Relaxed structures: amorphous Ga30Ge20Sb20Te30

A learned potential made each cell by melting and quenching, and DFT then relaxed it at 0 K.

A cell of the glass, with its volume free (Ga30Ge20Sb20Te30), relaxed in r2SCAN+rVV10:
100
Lattice="14.299 0 0 0 14.299 0 0 0 14.299" pbc="T T T"
Ga 6.888 10.615 0.177
Ga 1.754 7.456 0.343
Ga 4.384 0.024 0.684
Ga 11.949 0.641 0.662
Te 9.556 13.662 0.675
Te 8.607 5.218 0.769
Sb 13.295 10.73 1.101
Ga 8.121 1.481 1.381
Ge 2.37 13.399 1.67
Ga 7.785 7.441 1.78
Ga 0.413 8.713 2.047
Ga 12.883 4.031 2.168
Sb 1.019 1.256 2.348
Sb 2.731 5.443 2.319
Sb 3.112 9.659 2.318
Sb 10.342 8.551 2.49
Sb 5.409 4.593 2.737
Sb 12.757 6.827 2.653
Te 5.785 0.751 2.766
Te 7.043 10.92 2.82
Ge 12.919 0.148 2.868
Ga 9.23 12.555 3.057
Ga 0.834 3.782 3.235
Ge 13.201 12.04 3.402
Ge 8.601 2.598 3.548
Ge 2.89 11.989 3.552
Ge 6.247 7.046 3.692
Ga 10.959 11.025 3.825
Ga 5.257 12.634 3.796
Te 10.75 4.121 3.883
Ge 4.405 8.576 4.345
Ga 1.067 8.252 4.567
Ga 2.844 6.607 4.677
Sb 8.929 0.22 4.834
Ge 0.85 11.989 4.94
Sb 11.723 0.597 5.333
Ga 5.172 3.772 5.278
Sb 9.983 7.931 5.258
Sb 12.787 7.109 5.53
Ga 7.558 3.725 5.636
Ge 7.664 6.416 5.647
Te 3.758 1.531 5.775
Te 0.317 3.55 5.813
Ge 0.752 9.969 6.238
Te 6.262 12.278 6.204
Ga 11.08 3.008 6.324
Ga 4.989 9.903 6.341
Ge 10.857 10.536 6.317
Te 0.853 13.952 6.691
Te 3.909 5.579 6.871
Ga 2.511 3.352 7.223
Ge 12.267 5.012 7.174
Ge 11.217 13.041 7.228
Sb 6.88 8.323 7.519
Ga 12.958 9.921 7.486
Ga 4.812 14.101 7.613
Te 8.87 2.837 7.718
Te 2.795 10.197 7.886
Sb 8.839 10.524 8.132
Ga 2.803 12.856 8.166
Sb 8.82 13.665 8.271
Te 10.296 6.529 8.434
Sb 13.185 12.351 8.79
Ge 12.179 8.294 9.163
Te 13.848 5.098 9.279
Te 6.056 1.051 9.529
Te 2.326 2.862 9.875
Ga 5.734 8.465 9.969
Te 5.731 11.032 10.03
Ge 10.48 9.805 10.108
Te 3.247 7.439 10.317
Sb 13.307 2.497 10.354
Ga 10.102 5.216 10.797
Te 2.246 13.159 10.769
Te 10.54 2.689 10.898
Te 7.388 5.227 10.927
Ga 3.94 0.956 11.01
Te 9.505 13.609 11.017
Ga 13.242 7.347 11.158
Sb 11.679 11.881 11.257
Ga 2.92 5.012 11.387
Ge 7.147 7.713 11.783
Te 0.154 9.627 11.803
Ga 3.799 11.182 11.849
Ge 9.413 8.653 11.993
Ge 2.621 8.959 12.548
Te 0.624 5.704 12.745
Te 11.13 6.724 12.742
Ge 13.887 3.212 12.953
Sb 13.661 14.057 13.045
Te 7.457 1.741 13.193
Ge 3.573 1.633 13.337
Ga 6.959 4.212 13.338
Te 5.589 12.587 13.336
Te 4.246 4.229 13.536
Te 9.422 10.411 13.862
Ga 1.15 1.641 13.951
Te 5.907 8.139 14.114
Sb 1.116 12.065 14.076
Sb 11.573 3.232 14.284

A cell of the glass, with its volume free (Ga30Ge20Sb20Te30), relaxed in r2SCAN+rVV10:
100
Lattice="14.2541 0 0 0 14.2541 0 0 0 14.2541" pbc="T T T"
Sb 11 6.036 -0.001
Te 4.458 5.234 0.237
Ga 6.35 10.257 0.539
Te 4.288 11.974 0.535
Ge 0.544 4.581 0.841
Sb 8.191 6.131 0.872
Te 2.727 1.012 1.148
Ge 0.139 0.165 1.182
Te 10.315 9.681 1.355
Sb 6.076 0.912 1.53
Ga 8.327 2.282 1.501
Ge 12.659 8.501 1.833
Te 10.268 0.491 2.05
Sb 13.135 2.818 1.957
Ga 2.995 10.339 2.167
Ga 7.89 13.356 2.216
Ga 3.714 6.495 2.544
Sb 11.312 5.006 2.617
Ga 8.591 8.112 2.619
Te 0.998 6.415 2.748
Te 1.163 12.18 2.826
Ge 6.672 9.558 2.878
Ga 13.487 10.402 3.149
Te 8.623 4.29 3.21
Sb 11.195 11.647 3.344
Ge 4.408 8.738 3.42
Ga 2.752 1.671 3.793
Ga 5.04 0.767 4.022
Ge 7.274 11.691 4.009
Ge 0.381 2.388 4.133
Ga 12.124 7.21 4.138
Te 3.996 4.418 4.276
Te 4.72 12.38 4.523
Ga 1.289 4.603 4.776
Te 9.63 7.857 5.019
Te 10.64 1.729 5.104
Te 0.239 9.375 5.435
Te 6.884 1.83 5.53
Ga 10.453 10.378 5.558
Ge 1.28 12.003 5.586
Ga 13.153 1.379 5.791
Te 13.005 12.986 5.902
Sb 3.742 8.575 6.037
Ge 8.615 11.947 6.136
Sb 12.293 5.623 6.395
Ga 8.844 0.228 6.549
Sb 6.195 7.208 6.724
Ga 4.643 5.071 6.908
Ga 4.584 10.99 6.889
Ge 12.402 9.88 7.02
Ge 0.486 4.617 7.189
Te 9.142 4.822 7.188
Ga 5.484 2.889 7.536
Te 3.166 1.516 7.612
Ga 9.355 2.287 8.005
Sb 6.992 10.948 8.04
Ge 12.278 7.702 8.1
Sb 13.982 2.19 8.162
Ge 2.577 5.385 8.282
Ge 13.268 11.821 8.431
Sb 2.033 7.934 8.741
Te 2.835 11.758 8.814
Te 9.876 8.168 9.147
Ge 11.461 2.277 9.213
Te 10.671 12.149 9.218
Te 6.667 13.512 9.205
Ga 3.976 14.077 9.379
Te 6.197 7.545 9.556
Te 7.044 2.513 9.682
Ga 9.54 5.563 9.728
Ga 13.919 7.402 9.866
Ga 11.396 0.186 10.486
Sb 3.8 4.357 10.506
Ge 11.407 4.27 10.641
Ga 3.821 8.398 10.631
Sb 13.988 4.867 10.699
Sb 7.217 5.046 11.021
Ga 10.749 10.034 10.958
Ga 6.426 11.472 10.96
Te 13.971 14.196 11.036
Ga 4.033 10.771 11.1
Te 13.313 9.457 11.468
Sb 2.045 2.501 11.707
Te 3.903 0.352 11.937
Ge 8.492 10.435 11.972
Sb 9.185 0.291 12.073
Sb 2.892 6.405 12.294
Ge 2.449 11.533 12.883
Ge 11.025 3.679 12.965
Te 7.131 8.402 13.011
Sb 8.539 2.859 13.111
Ge 0.17 5.973 13.087
Sb 13.103 1.872 13.273
Ga 0.355 12.937 13.355
Te 12.209 11.88 13.736
Ga 11.216 0.013 13.796
Ga 13.75 8.229 13.846
Te 7.92 12.228 13.898
Ga 2.502 3.361 14.221
Te 1.992 9.146 14.202

A cell of the glass, with its volume free (Ga30Ge20Sb20Te30), relaxed in r2SCAN+rVV10:
100
Lattice="14.2534 0 0 0 14.2534 0 0 0 14.2534" pbc="T T T"
Te 0.002 0.099 0.549
Ga 0.551 6.257 0.498
Te 6.942 5.98 0.611
Te 10.926 6.728 0.694
Ga 10.801 1.649 1.379
Ge 2.487 13.603 1.401
Ge 8.921 3.166 1.616
Te 13.36 10.352 1.581
Sb 5.417 11.905 1.611
Ga 5.591 7.996 1.699
Ge 2.812 11.157 1.715
Ga 9.022 10.371 1.988
Ga 12.655 12.758 2.096
Te 9.936 13.149 2.11
Ga 4.906 3.692 2.281
Sb 6.785 1.824 2.364
Ga 9.75 5.206 2.706
Ge 6.7 9.926 2.744
Te 12.821 2.487 2.99
Te 2.407 2.85 3.105
Te 14.098 6.517 3.25
Te 3.78 7.016 3.417
Sb 3.689 0.385 3.605
Te 10.219 8.72 3.647
Ga 12.877 8.898 3.669
Ga 11.921 4.96 3.768
Ga 5.561 5.089 4.1
Sb 2.065 10.587 4.265
Te 13.72 13.345 4.403
Te 7.977 6.025 4.675
Ga 9.643 14.042 4.69
Ge 11.832 0.926 4.895
Ga 4.038 9.019 5.141
Ge 6.421 9.805 5.213
Sb 7.674 1.462 5.354
Ge 3.4 12.559 5.407
Ge 2.01 4.32 5.558
Ga 8.891 9.729 5.795
Sb 6.115 12.412 5.818
Ge 9.852 11.976 5.916
Ga 8.908 3.843 6.014
Ga 12.263 11.706 5.984
Te 4.643 3.925 6.336
Te 11.525 4.771 6.376
Te 13.094 9.239 6.429
Ga 12.509 2.335 6.771
Te 0.941 2.128 6.904
Sb 2.99 7.681 7.32
Sb 0.508 6.24 7.391
Ga 5.051 6.065 7.799
Ga 6.969 7.651 7.78
Sb 9.592 8.171 7.785
Te 13.526 12.977 7.989
Te 2.842 12.404 8.111
Ge 7.558 1.535 8.263
Ga 5.509 11.892 8.372
Sb 9.175 12.666 8.356
Te 8.135 4.08 8.503
Ga 13.662 10.46 8.822
Te 4.84 1.432 8.876
Te 11.689 2.054 9.351
Ga 11.439 13.602 9.447
Ga 0.067 2.504 9.468
Te 5.744 9.496 9.634
Ge 1.754 10.472 9.624
Ge 3.189 8.516 9.812
Sb 9.212 10.18 9.79
Sb 1.081 4.963 9.908
Sb 13.761 7.312 10.12
Ge 5.674 13.543 10.216
Sb 11.353 5.692 10.45
Te 5.322 5.563 10.473
Sb 8.084 0.365 10.798
Te 11.913 10.095 10.843
Te 1.404 0.832 10.902
Ga 5.038 3.002 11.077
Te 8.848 6.792 11.094
Ga 2.943 6.393 11.333
Ge 11.938 12.636 11.661
Sb 2.002 11.597 12.033
Ge 4.373 12.837 12.218
Ge 7.068 2.3 12.301
Ga 14.23 13.297 12.324
Sb 3.043 2.63 12.793
Ga 9.994 13.53 12.855
Ga 11.651 5.125 13.017
Sb 11.375 1.544 13.05
Sb 9.272 3.525 13.208
Sb 6.146 11.047 13.17
Te 14.199 8.362 13.274
Ga 7.709 13.109 13.503
Ga 8.828 7.51 13.583
Te 4.256 8.339 13.613
Te 9.482 10.046 13.721
Te 13.878 4.025 13.757
Ge 2.89 6.106 13.841
Ge 4.015 0.367 13.872
Ga 2.071 9.789 13.998
Ge 6.426 0.805 14.213
Ge 4.664 4.426 14.213

A cell of the glass, with its volume free (Ga30Ge20Sb20Te30), relaxed in r2SCAN+rVV10:
100
Lattice="14.4088 0 0 0 14.4088 0 0 0 14.4088" pbc="T T T"
Sb 8.371 13.092 0.073
Te 4.573 5.628 0.616
Te 0.226 3.534 0.833
Sb 10.363 1.491 0.954
Sb 2.291 1.45 1.058
Ga 6.349 3.605 1.141
Te 1.304 7.654 1.085
Ga 6.749 6.941 1.527
Te 8.637 5.036 1.575
Ga 2.556 11.551 1.927
Te 4.648 13.619 1.889
Te 12.033 12.481 2
Sb 6.863 11.8 2.218
Sb 12.48 2.569 2.532
Te 9.798 9.446 3.1
Sb 13.868 10.529 3.053
Ga 13.251 0.121 3.24
Ge 1.235 0.307 3.172
Ga 8.896 1.482 3.195
Sb 3.895 9.514 3.228
Ga 0.898 6.256 3.29
Te 12.648 5.826 3.525
Te 6.358 2.496 3.58
Ge 8.374 13.511 3.627
Ga 12.262 8.481 3.833
Te 2.811 4.511 3.86
Ga 10.256 12.003 3.97
Te 5.971 7.168 4.083
Ge 2.182 12.638 4.098
Ga 1.657 2.112 4.699
Te 1.625 8.458 4.707
Ga 8.005 8.769 4.89
Ga 6.684 4.764 5.064
Ga 4.333 13.372 5.144
Sb 10.531 2.068 5.339
Ge 6.813 13.476 5.478
Ge 12.406 0.201 5.564
Ge 4.336 10.76 5.729
Ge 13.428 11.031 5.698
Ga 12.47 4.103 5.875
Ge 11.466 12.399 6.041
Te 9.111 5.217 6.131
Ge 0.331 3.254 6.322
Te 7.032 10.909 6.268
Ga 1.208 11.839 6.383
Ga 2.317 4.872 6.53
Sb 12.673 8.634 6.518
Te 3.349 0.951 6.67
Ge 8.689 7.719 6.944
Te 4.988 4.019 7.039
Ga 2.214 7.226 7.112
Ge 13.785 1.237 7.35
Te 6.945 0.709 7.482
Sb 4.411 8.733 7.548
Ge 1.188 14.038 7.487
Sb 9.66 1.127 7.947
Ga 10.502 9.139 7.914
Sb 9.978 11.774 8.127
Ga 9.502 3.736 8.348
Ge 6.737 7.721 8.444
Ge 1.218 10.436 8.506
Te 11.965 4.604 8.605
Sb 0.144 8.012 8.618
Ge 5.888 5.485 8.987
Ga 12.771 2.052 9.429
Ge 3.5 10.311 9.449
Sb 4.191 12.869 9.832
Ge 1.628 13.667 9.851
Sb 11.935 12.23 10.203
Te 7.956 4.495 10.335
Te 10.63 8.156 10.347
Ge 0.156 11.733 10.326
Ga 7.902 8.486 10.482
Te 3.916 5.229 10.647
Te 0.455 3.216 10.806
Te 7.26 10.982 10.753
Ga 11.624 0.431 10.926
Te 8.997 0.276 11.335
Sb 2.435 1.256 11.325
Te 1.663 8.237 11.715
Sb 4.396 9.192 11.737
Ga 10.903 10.318 11.883
Ga 8.157 2.546 12.332
Te 11.53 4.662 12.463
Ga 5.349 6.263 12.531
Ga 0.553 10.556 12.492
Sb 7.87 6.918 12.604
Sb 4.165 12.016 12.605
Ga 8.775 10.981 12.931
Ga 13.392 2.889 12.977
Te 13.014 0.319 13.296
Ge 1.195 6.061 13.295
Te 5.762 2.07 13.393
Ga 1.302 0.018 13.46
Te 12.759 9.669 13.711
Ga 9.634 3.617 13.927
Ga 5.909 13.753 13.932
Ge 1.847 12.029 13.967
Sb 13.131 6.831 14.2
Te 7.01 9.037 14.354

A cell of the glass, with its volume free (Ga30Ge20Sb20Te30), relaxed in r2SCAN+rVV10:
100
Lattice="14.2783 0 0 0 14.2783 0 0 0 14.2783" pbc="T T T"
Ge 1.316 6.776 0.142
Ge 9.557 9.344 0.056
Ga 7.262 10.249 0.068
Ga 2.131 1.078 0.158
Ga 1.074 4.336 0.186
Te 5.294 8.437 0.203
Te 0.761 11.509 0.342
Sb 9.333 13.707 0.317
Sb 12.724 3.851 0.458
Ga 0.111 14.123 0.52
Ge 9.794 6.881 0.836
Sb 11.049 11.425 0.925
Ge 12.165 6.34 1.373
Te 7.162 12.406 1.702
Te 2.854 3.113 1.799
Ge 1.698 7.833 2.286
Ga 8.951 3.33 2.451
Ga 4.057 8.149 2.616
Ga 0.897 10.118 2.615
Te 6.572 2.119 2.75
Te 13.158 0.216 2.793
Ga 13.04 2.926 2.926
Te 8.519 5.92 3.066
Te 3.116 13.722 3.078
Ge 1.141 3.149 3.844
Ge 12.548 6.687 3.791
Te 8.908 9.305 3.949
Te 13.116 11.04 3.878
Te 4.863 10.241 4.038
Sb 4.651 5.856 4.077
Ga 8.353 11.897 4.15
Ga 1.081 0.744 4.282
Ga 0.728 6.765 4.267
Ga 11.706 8.921 4.342
Ge 2.41 11.437 4.299
Ga 5.273 0.327 4.43
Te 10.724 2.827 4.486
Ga 6.219 3.791 4.789
Ga 10.631 5.541 4.782
Te 10.529 12.916 5.229
Sb 2.199 4.927 5.509
Te 6.493 12.794 5.774
Te 1.415 8.941 5.907
Sb 4.513 2.076 6.221
Ga 7.966 8.333 6.316
Ga 4.076 9.028 6.313
Te 14.039 13.955 6.411
Sb 5.615 6.934 6.548
Ge 2.025 12.543 6.683
Ge 7.711 4.22 6.771
Te 11.678 8.8 7.042
Ge 9.632 2.683 7.1
Sb 9.401 6.197 7.064
Ga 10.7 11.262 7.281
Sb 13.803 3.722 7.351
Ge 2.963 0.433 7.725
Ga 14.08 8.04 7.8
Sb 8.71 0.3 7.912
Te 8.204 10.467 8.004
Ge 6.26 1.362 8.129
Sb 3.075 6.371 8.326
Te 4.512 10.572 8.464
Sb 0.541 1.319 8.649
Ge 0.425 5.827 8.665
Ge 11.397 3.371 8.814
Ga 1.967 11.264 8.833
Ge 6.5 3.655 8.85
Te 11.823 12.626 9.224
Sb 11.019 5.981 9.622
Sb 4.04 4.124 9.74
Sb 4.698 14.162 9.682
Ga 4.155 8.376 10.036
Te 0.56 9.31 10.04
Te 6.71 7.095 10.116
Sb 9.798 1.53 10.388
Ga 7.825 9.436 10.497
Ge 7.992 3.436 10.748
Te 1.545 12.939 10.905
Ga 13.59 11.463 11.021
Ga 0.74 6.209 11.081
Ga 8.917 5.683 11.228
Ga 10.216 11.976 11.275
Te 10.148 9.226 11.649
Ga 4.065 1.533 11.679
Ga 4.663 5.735 11.827
Te 6.374 11.142 11.948
Sb 8.199 13.565 11.855
Sb 12.684 5.584 12.141
Te 1.703 2.707 12.248
Ge 2.637 7.104 12.416
Ge 3.723 9.372 12.366
Te 6.377 2.485 12.748
Ge 12.036 12.08 12.831
Te 12.56 0.337 12.983
Ga 2.798 11.68 12.958
Ga 8.497 5.5 13.604
Te 4.233 13.869 13.697
Sb 13.255 7.878 13.753
Sb 5.874 4.995 14.043
Te 9.59 3.075 14.228

A cell of the glass, with its volume free (Ga30Ge20Sb20Te30), relaxed in r2SCAN+rVV10:
100
Lattice="14.2977 0 0 0 14.2977 0 0 0 14.2977" pbc="T T T"
Ga 13.78 1.543 0.025
Te 1.296 7.874 0.01
Ga 6.612 14.174 0.008
Te 8.426 12.191 0.111
Sb 5.128 10.51 0.207
Ga 9.957 2.803 0.278
Ga 11.417 7.431 0.258
Ge 0.083 3.973 0.373
Ga 0.33 10.27 0.672
Te 11.311 0.561 0.79
Te 11.998 9.94 1.057
Te 1.381 0.063 1.194
Sb 9.075 6.289 1.38
Te 2.318 4 1.858
Te 12.919 5.696 1.874
Ga 6.617 7.222 2.208
Ga 9.475 13.348 2.237
Te 5.476 0.323 2.317
Ga 1.827 6.692 2.303
Ge 9.516 3.905 2.41
Te 7.712 9.678 2.538
Sb 4.017 11.837 2.509
Te 1.026 10.536 3.436
Ge 7.814 0.333 3.482
Te 4.116 7.399 3.497
Te 13.155 2.249 3.612
Ga 0.883 13.242 3.709
Ge 14.246 7.183 3.836
Ge 12.263 9.714 3.812
Ga 8.022 2.704 3.993
Sb 5.711 3.911 4.042
Sb 11.122 12.271 4.004
Sb 9.819 8.34 4.103
Ga 11.194 3.99 4.208
Ga 1.15 3.4 4.292
Ga 6.229 10.906 4.366
Ga 3.578 9.811 4.466
Ga 13.042 14.094 4.784
Te 7.223 6.09 5.044
Ge 7.233 13.025 5.216
Ge 0.962 5.496 5.482
Sb 2.998 13.853 5.582
Te 11.48 6.228 5.738
Ge 2.54 2.137 5.897
Te 9.675 2.732 6.11
Ge 9.443 12.249 6.089
Ge 4.513 3.533 6.396
Sb 6.255 9.112 6.428
Sb 3.43 5.989 6.638
Sb 9.044 9.633 6.564
Ga 9.162 5.281 6.772
Ge 5.428 13.441 6.831
Sb 0.957 12.313 7.035
Te 2.886 9.994 7.055
Ga 13.678 5.665 7.296
Te 12.963 0.215 7.421
Te 12.696 10.139 7.359
Ga 5.321 11.172 7.697
Ga 11.365 12.449 7.662
Sb 6.421 2.994 8.325
Sb 1.714 2.567 8.459
Ge 5.443 0.587 8.776
Te 0.386 7.454 8.885
Ga 10.641 9.44 8.858
Te 12.355 4.253 9.172
Ge 8.881 5.814 9.213
Te 9.491 1.38 9.397
Sb 2.738 5.121 9.353
Te 6.507 6.883 9.569
Ga 3.205 0.818 9.745
Sb 2.026 12.696 9.674
Te 9.99 11.852 9.851
Te 6.246 11.077 10.206
Ga 9.778 3.778 10.348
Ga 14.259 2.854 10.448
Ge 10.225 7.595 10.428
Sb 5.024 3.781 10.739
Ge 6.465 13.69 10.705
Ga 13.636 6.072 10.841
Te 3.287 8.334 10.973
Ga 3.67 10.879 10.95
Ge 8.721 0.242 11.584
Sb 14.195 12.955 11.557
Te 13.29 9.61 11.718
Sb 12.901 1.13 11.813
Ga 11.788 11.684 11.83
Ga 6.478 5.716 11.962
Ge 12.035 7.304 12.125
Sb 3.453 1.808 12.204
Te 1.163 4.639 12.195
Te 8.781 8.436 12.488
Ge 4.938 13.974 12.605
Sb 10.926 4.348 12.654
Ga 10.429 13.355 13.028
Ge 8.682 5.805 13.09
Ge 3.534 12.05 13.058
Te 7.707 2.083 13.333
Ga 3.775 8.416 13.564
Ga 1.238 12.265 13.852
Te 5.136 6.224 14.231
